Relaxed structures from a DFT study of HF adsorbed on α-cristobalite SiO2(101) with 4.9 single silanols per nm²

They can include metastable forms and reference structures, such as a clean host or a free molecule. Learned potentials proposed many of the starting structures, and made any amorphous part.

A slab (FH17O64Si32), relaxed in r2SCAN+rVV10 with the first 40 atoms held:
114
Lattice="12.8567 0 0 -2.0524 12.6918 0 0 0 25" pbc="T T F"
H 7.08 2.814 5
H 3.353 5.987 5
H -0.375 9.16 5
H 8.755 12.333 5
H 1.73 0.184 5.474
H 10.859 3.357 5.474
H 7.132 6.53 5.474
H 3.405 9.703 5.474
O 5.86 1.102 6.332
O 2.133 4.275 6.332
O 11.262 7.448 6.332
O 7.535 10.621 6.332
Si 6.589 2.542 6.355
Si 2.862 5.715 6.355
Si -0.866 8.888 6.355
Si 8.264 12.061 6.355
Si 2.254 0.294 6.843
O 9.267 0.518 6.773
Si 11.383 3.467 6.843
O 5.539 3.691 6.773
Si 7.656 6.64 6.843
O 1.812 6.864 6.773
Si 3.929 9.813 6.843
O 10.941 10.037 6.773
O 0 2.816 6.898
O 9.129 5.989 6.898
O 5.402 9.162 6.898
O 1.675 12.335 6.898
Si 5.232 0.017 7.345
O 2.383 1.84 7.29
Si 1.505 3.19 7.345
O 11.512 5.013 7.29
Si 10.634 6.363 7.345
O 7.785 8.186 7.29
Si 6.907 9.536 7.345
O 4.058 11.358 7.29
O 7.806 2.577 7.414
O 4.078 5.75 7.414
O 0.351 8.923 7.414
O 9.48 12.096 7.414
Si 9.109 1.721 7.848
Si 1.649 8.064 7.849
O 10.408 2.679 7.862
Si 5.378 4.892 7.851
O 6.677 5.851 7.864
O 2.953 9.018 7.866
Si 10.777 11.237 7.853
O -0.774 12.188 7.864
O 5.255 0.625 8.841
O 1.536 3.835 8.822
O 10.671 7.018 8.816
O 6.891 10.179 8.828
O 8.942 1.147 9.344
O 5.197 4.313 9.349
O 1.454 7.468 9.339
O 10.552 10.666 9.347
O 0.133 2.138 10.24
O 9.184 5.369 10.205
Si 4.608 0.409 10.302
Si 0.88 3.573 10.268
Si 9.989 6.772 10.251
O 5.454 8.562 10.308
Si 6.255 9.979 10.294
O 1.726 11.71 10.314
O 3.611 1.645 10.612
O -0.161 4.762 10.604
O 8.979 7.983 10.584
O 5.259 11.187 10.671
Si 9.436 1.394 10.867
Si 5.689 4.526 10.877
Si 1.92 7.673 10.874
Si 11.064 10.844 10.874
O -0.325 10.2 11.038
O 10.899 0.764 11.121
O 7.16 3.921 11.124
O 3.397 7.058 11.12
O 9.574 2.968 11.206
O 5.806 6.104 11.227
O 2.052 9.236 11.247
Si 8.706 4.318 11.348
O -1.651 12.403 11.273
O 5.76 0.429 11.434
Si 12.45 1.106 11.378
O 2.043 3.62 11.392
O 11.146 6.762 11.383
Si 4.935 7.448 11.353
O 7.445 9.974 11.384
Si 1.201 10.605 11.376
Si -0.397 5.891 11.743
Si 8.744 9.089 11.745
O 8.367 0.674 11.824
Si 3.369 2.766 11.755
O 4.637 3.769 11.843
O 0.878 6.887 11.828
O 10.032 10.063 11.848
Si 5.076 12.332 11.822
O -0.18 1.794 12.838
O 8.928 5.005 12.81
O 5.099 8.05 12.886
O 1.387 11.221 12.867
O 8.354 8.345 13.141
H 0.717 1.732 13.193
O 3.016 2.065 13.181
H 9.826 4.949 13.164
O -0.751 5.18 13.164
H 6.009 8.194 13.193
H -0.37 4.312 13.337
H 8.727 7.472 13.303
O 5.023 11.734 13.31
H 3.525 1.292 13.444
H 1.844 10.645 13.492
H 4.074 8.939 13.589
H 4.378 11.062 13.567
F 3.467 9.575 14.006

A slab (FH17O64Si32), relaxed in r2SCAN+rVV10 with the first 40 atoms held:
114
Lattice="12.8567 0 0 -2.0524 12.6918 0 0 0 25" pbc="T T F"
H 7.08 2.814 5
H 3.353 5.987 5
H -0.375 9.16 5
H 8.755 12.333 5
H 1.73 0.184 5.474
H 10.859 3.357 5.474
H 7.132 6.53 5.474
H 3.405 9.703 5.474
O 5.86 1.102 6.332
O 2.133 4.275 6.332
O 11.262 7.448 6.332
O 7.535 10.621 6.332
Si 6.589 2.542 6.355
Si 2.862 5.715 6.355
Si -0.866 8.888 6.355
Si 8.264 12.061 6.355
Si 2.254 0.294 6.843
O 9.267 0.518 6.773
Si 11.383 3.467 6.843
O 5.539 3.691 6.773
Si 7.656 6.64 6.843
O 1.812 6.864 6.773
Si 3.929 9.813 6.843
O 10.941 10.037 6.773
O 0 2.816 6.898
O 9.129 5.989 6.898
O 5.402 9.162 6.898
O 1.675 12.335 6.898
Si 5.232 0.017 7.345
O 2.383 1.84 7.29
Si 1.505 3.19 7.345
O 11.512 5.013 7.29
Si 10.634 6.363 7.345
O 7.785 8.186 7.29
Si 6.907 9.536 7.345
O 4.058 11.358 7.29
O 7.806 2.577 7.414
O 4.078 5.75 7.414
O 0.351 8.923 7.414
O 9.48 12.096 7.414
Si 9.108 1.72 7.85
Si 10.773 11.235 7.848
O 10.409 2.676 7.864
Si 5.379 4.894 7.854
O 6.68 5.849 7.862
Si 1.65 8.065 7.856
O 2.952 9.022 7.863
O -0.773 12.184 7.867
O 5.23 0.619 8.843
O 1.543 3.827 8.827
O 10.672 7.013 8.818
O 6.93 10.191 8.819
O 10.502 10.653 9.326
O 8.934 1.146 9.352
O 5.208 4.331 9.36
O 1.472 7.496 9.358
O 0.166 2.118 10.248
O 9.245 5.32 10.214
O 5.496 8.512 10.223
Si 4.617 0.418 10.319
Si 0.903 3.559 10.28
Si 10.015 6.743 10.259
Si 6.29 9.92 10.267
O 1.8 11.695 10.424
O -0.145 4.74 10.624
O 8.979 7.929 10.609
O 5.27 11.118 10.649
O 3.626 1.642 10.66
Si 11.066 10.806 10.834
Si 9.466 1.358 10.869
Si 5.706 4.547 10.888
Si 1.949 7.69 10.897
O -0.326 10.142 10.896
O 10.932 0.739 11.09
O 7.178 3.928 11.122
O 3.433 7.091 11.121
O -1.625 12.361 11.238
O 9.562 2.918 11.259
O 5.823 6.113 11.269
O 2.048 9.245 11.314
O 5.842 0.483 11.386
Si 12.487 1.065 11.366
O 2.061 3.606 11.408
Si 8.726 4.295 11.364
O 11.179 6.757 11.381
Si 4.973 7.481 11.368
O 7.457 9.937 11.384
Si 1.141 10.583 11.413
Si 5.097 12.3 11.729
O 8.434 0.564 11.835
Si 3.395 2.778 11.796
Si -0.366 5.886 11.751
O 0.917 6.864 11.832
Si 8.764 9.057 11.753
O 10.051 10.032 11.831
O 4.666 3.776 11.852
O -0.158 1.72 12.841
O 8.953 4.989 12.821
O 5.186 8.197 12.82
O 0.978 11.113 12.92
H 0.723 1.627 13.225
O 3.073 2.114 13.239
H 9.857 4.944 13.165
O -0.741 5.195 13.178
H 6.084 8.147 13.177
O 8.393 8.347 13.17
O 4.793 11.639 13.214
H 8.764 7.474 13.34
H 4.91 10.685 13.314
H -0.296 4.374 13.41
H 1.632 11.64 13.4
H 3.733 1.544 13.655
H 3.604 12.279 13.929
F 2.781 12.681 14.259

A slab (FH17O64Si32), relaxed in r2SCAN+rVV10 with the first 40 atoms held:
114
Lattice="12.8567 0 0 -2.0524 12.6918 0 0 0 25" pbc="T T F"
H 7.08 2.814 5
H 3.353 5.987 5
H -0.375 9.16 5
H 8.755 12.333 5
H 1.73 0.184 5.474
H 10.859 3.357 5.474
H 7.132 6.53 5.474
H 3.405 9.703 5.474
O 5.86 1.102 6.332
O 2.133 4.275 6.332
O 11.262 7.448 6.332
O 7.535 10.621 6.332
Si 6.589 2.542 6.355
Si 2.862 5.715 6.355
Si -0.866 8.888 6.355
Si 8.264 12.061 6.355
Si 2.254 0.294 6.843
O 9.267 0.518 6.773
Si 11.383 3.467 6.843
O 5.539 3.691 6.773
Si 7.656 6.64 6.843
O 1.812 6.864 6.773
Si 3.929 9.813 6.843
O 10.941 10.037 6.773
O 0 2.816 6.898
O 9.129 5.989 6.898
O 5.402 9.162 6.898
O 1.675 12.335 6.898
Si 5.232 0.017 7.345
O 2.383 1.84 7.29
Si 1.505 3.19 7.345
O 11.512 5.013 7.29
Si 10.634 6.363 7.345
O 7.785 8.186 7.29
Si 6.907 9.536 7.345
O 4.058 11.358 7.29
O 7.806 2.577 7.414
O 4.078 5.75 7.414
O 0.351 8.923 7.414
O 9.48 12.096 7.414
Si 9.102 1.717 7.85
Si 1.654 8.067 7.848
O 10.408 2.67 7.866
Si 5.376 4.891 7.853
O 6.68 5.845 7.863
O 2.953 9.024 7.862
Si 10.78 11.239 7.855
O -0.776 12.195 7.863
O 5.261 0.671 8.817
O 1.504 3.822 8.83
O 10.661 6.979 8.836
O 6.937 10.182 8.822
O 8.888 1.118 9.334
O 5.166 4.323 9.35
O 1.482 7.495 9.347
O 10.6 10.679 9.362
O 5.511 8.502 10.238
O 1.714 11.727 10.215
Si 4.578 0.436 10.253
O 0.059 2.204 10.313
Si 0.858 3.617 10.291
O 9.183 5.366 10.301
Si 10.006 6.758 10.292
Si 6.274 9.93 10.266
O 3.574 1.652 10.588
O -0.141 4.838 10.628
O 9.007 7.991 10.601
O 5.24 11.125 10.601
Si 9.364 1.33 10.866
Si 5.67 4.516 10.879
Si 1.972 7.749 10.87
Si 11.073 10.89 10.899
O 10.835 0.702 11.088
O 7.136 3.882 11.071
O 3.432 7.122 11.137
O 9.51 2.895 11.219
O 2.095 9.321 11.212
O -0.311 10.286 11.152
O 5.799 6.08 11.264
O -1.676 12.46 11.279
O 5.733 0.425 11.384
Si 12.359 1.117 11.375
O 2.035 3.633 11.396
Si 8.674 4.268 11.385
O 11.167 6.783 11.419
Si 4.986 7.468 11.378
O 7.434 9.962 11.394
Si 1.237 10.679 11.361
Si 4.998 12.251 11.742
O 8.321 0.555 11.829
Si 3.347 2.758 11.752
O 4.624 3.745 11.845
Si -0.331 5.971 11.771
O 0.902 7.016 11.83
Si 8.758 9.103 11.751
O 10.022 10.108 11.85
O 5.216 8.154 12.839
O 1.479 11.355 12.824
O 12.443 1.759 12.887
O 8.902 4.881 12.867
H 0.465 1.997 13.213
O 2.993 2.028 13.161
O -0.459 5.192 13.185
H 6.119 8.107 13.182
O 8.409 8.371 13.164
H 2.39 11.324 13.15
O 4.636 11.531 13.158
H 3.326 1.135 13.303
H 8.824 7.52 13.343
H 5.027 10.669 13.334
H 9.452 4.324 13.445
H 11.22 2.58 13.661
H -0.301 5.668 14.001
F 10.485 2.957 14.135
